Relaxed surfaces of Mo5GeB2 (I4/mcm)

Miller indices refer to the conventional cell with roughly a = 6.0 Å, c = 11.1 Å. A slab's termination, or an adsorbate's site, needn't be the most stable one. Unless it was free, the lattice is the bulk crystal's, which may come from another functional.

A (001) slab (8 B, 4 Ge and 20 Mo atoms), relaxed in r2SCAN with the first 16 atoms held:
32
Lattice="6.0698 0 0 0 6.0698 0 0 0 24.4767" pbc="T T F"
Mo 0 0 10.08
B 2.283 0.752 10.08
B 5.318 2.283 10.08
Mo 3.035 3.035 10.08
B 0.752 3.787 10.08
B 3.787 5.318 10.08
Mo 4.012 0.978 11.607
Mo 0.978 2.057 11.607
Mo 5.092 4.012 11.607
Mo 2.057 5.092 11.607
Ge 0 0 12.87
Ge 3.035 3.035 12.87
Mo 2.057 0.978 14.132
Mo 5.092 2.057 14.132
Mo 0.978 4.012 14.132
Mo 4.012 5.092 14.132
Ge 0 0 7.277
Ge 3.035 3.035 7.277
Mo 4.089 1.054 8.613
Mo 1.054 1.981 8.613
Mo 5.016 4.089 8.613
Mo 1.981 5.016 8.613
Mo 0 0 15.747
B 3.757 0.723 15.687
B 0.723 2.312 15.687
Mo 3.035 3.035 15.747
B 5.347 3.757 15.687
B 2.312 5.347 15.687
Mo 1.994 1.041 17.074
Mo 5.029 1.994 17.074
Mo 1.041 4.076 17.074
Mo 4.076 5.029 17.074

A (001) slab (16 B, 8 Ge and 40 Mo atoms), relaxed in r2SCAN:
64
Lattice="8.5839 0 0 0 8.5839 0 0 0 25.7393" pbc="T T F"
Ge 0 0 7.254
Ge 4.292 0 7.254
Mo 2.146 0.68 8.567
Mo 4.937 2.136 8.647
Mo 7.939 2.136 8.647
Mo 0.645 6.448 8.647
Mo 3.647 6.448 8.647
Mo 6.438 7.904 8.567
Mo 2.146 3.647 8.687
Mo 6.438 4.937 8.687
Mo 0 0 10.036
Mo 4.292 0 10.036
B 6.438 1.143 10.017
Mo 0 4.292 10.048
Mo 4.292 4.292 10.048
B 2.146 7.441 10.017
B 1.136 2.152 10.051
B 3.156 2.152 10.051
B 6.438 3.161 10.076
B 2.146 5.423 10.076
B 5.428 6.432 10.051
B 7.448 6.432 10.051
Mo 2.146 0.752 11.601
Mo 5.059 2.154 11.632
Mo 7.817 2.154 11.632
Mo 2.146 3.527 11.645
Mo 6.438 5.057 11.645
Mo 0.767 6.43 11.632
Mo 3.525 6.43 11.632
Mo 6.438 7.832 11.601
Ge 0 0 12.86
Ge 4.292 0 12.86
Ge 0 4.292 12.879
Ge 4.292 4.292 12.879
Mo 6.438 0.765 14.094
Mo 0.767 2.138 14.108
Mo 3.525 2.138 14.108
Mo 6.438 3.54 14.138
Mo 2.146 5.044 14.138
Mo 5.059 6.446 14.108
Mo 7.817 6.446 14.108
Mo 2.146 7.819 14.094
Mo 0 0 15.691
Mo 4.292 0 15.691
B 2.146 1.131 15.664
B 5.428 2.14 15.688
B 7.448 2.14 15.688
B 2.146 3.149 15.722
Mo 0 4.292 15.704
Mo 4.292 4.292 15.704
B 6.438 5.435 15.722
B 1.136 6.444 15.688
B 3.156 6.444 15.688
B 6.438 7.453 15.664
Mo 6.438 0.645 17.052
Mo 0.645 2.156 17.092
Mo 3.647 2.156 17.092
Mo 4.937 6.428 17.092
Mo 7.939 6.428 17.092
Mo 2.146 7.939 17.052
Mo 6.438 3.612 17.172
Mo 2.146 4.972 17.172
Ge 0 4.292 18.486
Ge 4.292 4.292 18.486

A (112) slab (12 B, 6 Ge and 30 Mo atoms), relaxed in r2SCAN with the first 16 atoms held:
48
Lattice="7.0394 0 0 0 8.5839 0 0 0 24.1075" pbc="T T F"
Mo 0.745 6.438 10.692
Ge 2.211 0 10.857
Ge 2.211 4.292 10.857
B 5.731 5.375 10.857
B 5.731 7.501 10.857
Mo 3.678 6.438 11.021
B 5.083 2.146 11.699
Mo 6.942 0.764 11.788
Mo 6.942 3.528 11.788
Mo 2.747 2.146 12.232
Mo 4.423 0 12.558
Mo 4.423 4.292 12.558
Mo 6.099 6.438 12.883
Mo 1.904 5.056 13.327
Mo 1.904 7.82 13.327
B 3.763 6.438 13.416
Ge 4.837 4.324 7.359
Ge 4.837 8.552 7.359
B 1.327 1.26 7.591
B 1.327 3.032 7.591
Mo 3.394 2.146 7.656
Mo 6.277 2.146 7.862
Mo 2.474 4.971 8.435
B 0.717 6.438 8.399
Mo 2.474 7.905 8.435
Mo 5.307 6.438 8.832
Mo 7.015 4.338 9.022
Mo 7.015 8.538 9.022
Mo 1.657 2.146 9.655
Mo 4.508 0.743 9.905
Mo 4.508 3.549 9.905
B 6.361 2.146 10.085
Mo 5.196 2.146 14.058
B 3.113 1.073 14.258
B 3.113 3.219 14.258
Ge 6.611 4.339 14.261
Ge 6.611 8.537 14.261
Mo 1.06 2.146 14.373
Mo 4.217 5.028 15.189
Mo 4.217 7.848 15.189
Mo 0.289 6.438 15.536
B 2.486 6.438 15.492
Mo 1.8 0.028 15.934
Mo 1.8 4.264 15.934
Mo 3.535 2.146 16.211
Mo 6.231 0.989 16.527
Mo 6.231 3.303 16.527
B 1.191 2.146 16.721

A (114) slab (20 B, 10 Ge and 50 Mo atoms), relaxed in r2SCAN with the first 32 atoms held:
80
Lattice="8.5839 0 0 4.292 10.238 0 0 0 26.4973" pbc="T T F"
Mo 2.146 2.291 11.136
B 6.438 5.174 11.083
Mo 6.438 7.554 11.358
B 3.209 4.282 11.663
B 9.666 4.282 11.663
Mo 6.438 1.011 11.968
B 6.438 3.391 12.243
Mo 10.73 6.274 12.19
Mo 5.056 10.09 12.722
Mo 7.82 10.09 12.722
Mo 4.292 2.483 12.833
Mo 8.584 2.483 12.833
Ge 4.292 7.602 12.833
Ge 8.584 7.602 12.833
Mo 5.056 5.115 12.943
Mo 7.82 5.115 12.943
B 2.146 1.576 13.422
Mo 10.73 8.931 13.475
Mo 2.146 3.956 13.697
B 5.375 0.684 14.002
B 7.501 0.684 14.002
Mo 6.438 7.65 14.307
Mo 6.438 2.675 14.529
B 6.438 10.03 14.582
Mo 3.528 6.491 15.061
Mo 9.348 6.491 15.061
Ge 4.292 4.004 15.172
Ge 8.584 4.004 15.172
Mo 4.292 9.123 15.172
Mo 8.584 9.123 15.172
Mo 0.764 1.516 15.283
Mo 3.528 1.516 15.283
Mo 6.438 8.304 7.476
B 2.146 0.333 7.697
Ge 4.359 4.526 8.018
Ge 8.517 4.526 8.018
Mo 3.648 7.136 8.176
Mo 9.228 7.136 8.176
Mo 4.317 9.716 8.209
Mo 8.559 9.716 8.209
B 10.73 8.83 8.43
Mo 0.928 2.137 8.464
Mo 3.364 2.137 8.464
Mo 6.438 5.914 8.89
Mo 6.438 0.725 9.064
B 5.356 7.896 9.374
B 7.519 7.896 9.374
Mo 2.146 4.603 9.576
B 10.73 6.99 9.861
Mo 6.438 9.844 9.932
Mo 5.028 3.491 10.404
Mo 7.848 3.491 10.404
Mo 4.265 6.064 10.44
Mo 8.611 6.064 10.44
Ge 4.317 0.987 10.501
Ge 8.559 0.987 10.501
Mo 9.399 8.76 10.636
Mo 12.061 8.76 10.636
Mo 6.438 5.344 15.708
B 10.73 8.218 15.806
Mo 6.438 0.366 16.086
B 5.347 7.298 16.319
B 7.529 7.298 16.319
Mo 2.146 4.072 16.482
B 10.73 6.454 16.817
Mo 6.438 9.309 16.796
Mo 4.996 2.918 17.347
Mo 7.88 2.918 17.347
Mo 3.594 8.094 17.534
Mo 9.282 8.094 17.534
Mo 4.326 5.476 17.596
Mo 8.549 5.476 17.596
Ge 4.313 0.362 17.699
Ge 8.563 0.362 17.699
Mo 2.146 1.855 17.769
B 6.438 4.585 17.958
Mo 6.438 6.901 18.202
B 3.033 3.763 18.55
B 9.843 3.763 18.55
Mo 10.73 5.796 18.877

A (213) slab (20 B, 10 Ge and 50 Mo atoms), relaxed in r2SCAN with the first 27 atoms held:
80
Lattice="7.0394 0 0 2.6168 13.3177 0 0 0 24.9965" pbc="T T F"
Ge 4.828 4.584 10.58
Mo 7.137 8.233 10.581
Mo 0 0 11.128
Mo 2.519 5.084 11.675
Ge 4.828 8.734 11.676
B 7.699 6.444 11.943
Mo 1.676 1.992 11.992
B 8.348 9.78 11.953
Mo 4.521 0.542 12.068
Mo 3.362 10.85 12.066
Mo 7.039 4.15 12.225
Mo 2.519 7.758 12.382
Mo 6.294 10.766 12.384
B 6.379 1.856 12.506
Mo 5.363 6.308 12.458
B 8.348 11.837 12.496
Mo 4.521 3.215 12.774
Ge 4.828 12.883 12.773
Mo 7.039 8.299 13.321
Mo 6.942 0.066 13.868
Ge 2.211 3.715 13.869
B 5.083 1.425 14.136
B 5.731 4.762 14.146
Mo 8.715 10.291 14.184
Mo 7.784 5.832 14.258
Mo 4.521 8.841 14.26
Mo 7.039 12.449 14.417
Ge 7.5 5.395 7.171
Mo 5.262 1.994 7.612
B 3.284 3.094 7.667
B 3.924 6.624 7.715
Mo 2.651 0.871 7.898
Mo 2.788 10.479 7.879
Mo 6.812 11.963 7.925
Mo 5.987 7.352 8.009
Ge 7.44 9.498 7.988
Mo 0.901 3.009 8.106
Mo 5.136 4.508 8.06
B 3.909 8.414 8.069
Mo 1.869 7.388 8.188
B 4.546 11.912 8.162
Mo 0.204 0.013 8.426
Mo 2.624 4.994 8.809
Mo 5.212 10.029 9.32
Ge 4.87 0.428 9.508
B 1.324 1.473 9.769
Mo 7.139 5.533 9.847
B 3.337 11.466 9.754
Mo 3.363 2.516 9.938
Mo 4.294 7.003 9.914
Mo 2.61 9.187 10.026
Mo 6.288 2.482 10.196
Mo 7.962 11.289 10.205
Mo 5.171 12.793 10.232
B 1.325 3.548 10.284
B 1.935 6.857 10.362
Mo 3.679 5.772 14.52
Mo 2.721 1.286 14.577
Mo 6.928 2.759 14.58
B 5.716 6.815 14.691
B 6.381 10.161 14.659
Ge 2.186 7.883 14.953
Mo 4.451 11.511 14.977
Mo 4.43 3.288 15.639
Mo 6.85 8.288 16.044
Mo 5.18 0.885 16.283
Mo 6.158 5.28 16.343
Mo 1.905 3.776 16.389
Ge 9.19 12.065 16.425
Mo 1.097 0.816 16.535
B 5.785 13.224 16.523
Mo 4.389 7.385 16.572
Mo 2.886 9.642 16.619
B 5.095 9.609 16.585
Mo 6.808 11.104 16.622
B 3.115 1.718 16.761
B 3.75 5.175 16.783
Mo 1.793 6.322 16.853
Ge 6.621 2.855 17.256
Mo 4.486 11.59 17.551
